Relaxed crystal structures

LiFe3O4 (Pmmn), relaxed in r2SCAN+U:
{"group": "Pmmn", "origin": 2, "cell": {"a": 4.279, "b": 6.923, "c": 5.988}, "sites": [["Li", "2a", 0.25, 0.25, 0.1569], ["Fe", "2b", 0.25, 0.75, 0.1727], ["Fe", "4e", 0.25, 0.5146, 0.6704], ["O", "2a", 0.25, 0.25, 0.8253], ["O", "2b", 0.25, 0.75, 0.8562], ["O", "4e", 0.25, 0.5071, 0.3307]]}

Li2FeO3 (Cmc21), relaxed in r2SCAN+U:
{"group": "Cmc2_1", "cell": {"a": 10.084, "b": 5.178, "c": 4.834}, "sites": [["Li", "8b", 0.1712, 0.33, 0.012], ["Fe", "4a", 0, 0.1854, 0.5045], ["O", "8b", 0.1569, 0.3012, 0.422], ["O", "4a", 0, 0.1646, 0.8825]]}

LiFe2TiO6 (P1), relaxed in r2SCAN+U:
{"group": "P1", "cell": {"a": 4.956, "b": 4.963, "c": 5.377, "alpha": 89.83, "beta": 62.56, "gamma": 61.56}, "sites": [["Li", "1a", 0, 0, 0], ["Fe", "1a", 0.0226, 0.4931, 0.4546], ["Fe", "1a", 0.4369, 0.2785, 0.8396], ["Ti", "1a", 0.4313, 0.7981, 0.356], ["O", "1a", 0.215, 0.5686, 0.6453], ["O", "1a", 0.2441, 0.6694, 0.1703], ["O", "1a", 0.5244, 0.0617, 0.1453], ["O", "1a", 0.5349, 0.889, 0.649], ["O", "1a", 0.9024, 0.4192, 0.1811], ["O", "1a", 0.9215, 0.2095, 0.6391]]}

Fe3TiO6 (P1), relaxed in r2SCAN+U:
{"group": "P1", "cell": {"a": 5.067, "b": 5.077, "c": 9.727, "alpha": 75.77, "beta": 75.09, "gamma": 60.2}, "sites": [["Fe", "1a", 0, 0, 0], ["Fe", "1a", 0.0876, 0.1111, 0.6934], ["Fe", "1a", 0.342, 0.3772, 0.9299], ["Fe", "1a", 0.4802, 0.505, 0.5141], ["Fe", "1a", 0.734, 0.7581, 0.7507], ["Fe", "1a", 0.8569, 0.8542, 0.4441], ["Ti", "1a", 0.2556, 0.2543, 0.2538], ["Ti", "1a", 0.6091, 0.6096, 0.1903], ["O", "1a", 0.0397, 0.7492, 0.8423], ["O", "1a", 0.1038, 0.4912, 0.6015], ["O", "1a", 0.2712, 0.8745, 0.3394], ["O", "1a", 0.3325, 0.5885, 0.1031], ["O", "1a", 0.3491, 0.06, 0.8488], ["O", "1a", 0.4754, 0.8079, 0.5999], ["O", "1a", 0.5329, 0.2771, 0.342], ["O", "1a", 0.6016, 0.9877, 0.104], ["O", "1a", 0.7264, 0.375, 0.8436], ["O", "1a", 0.7902, 0.1176, 0.596], ["O", "1a", 0.8738, 0.5397, 0.3415], ["O", "1a", 0.9959, 0.3289, 0.1024]]}

Fe3TiO6 (P-1), relaxed in r2SCAN+U:
{"group": "P-1", "cell": {"a": 5.079, "b": 10.122, "c": 5.568, "alpha": 118.13, "beta": 90.82, "gamma": 119.76}, "sites": [["Fe", "2i", 0.665, 0.6546, 0.4359], ["Fe", "2i", 0.6547, 0.1449, 0.4335], ["Fe", "2i", 0.8575, 0.8587, 0.0653], ["Ti", "2i", 0.847, 0.3498, 0.0599], ["O", "2i", 0.7595, 0.8956, 0.7449], ["O", "2i", 0.7606, 0.4098, 0.7602], ["O", "2i", 0.0437, 0.7395, 0.7611], ["O", "2i", 0.0622, 0.2529, 0.7628], ["O", "2i", 0.4499, 0.1054, 0.7657], ["O", "2i", 0.4186, 0.5904, 0.7494]]}
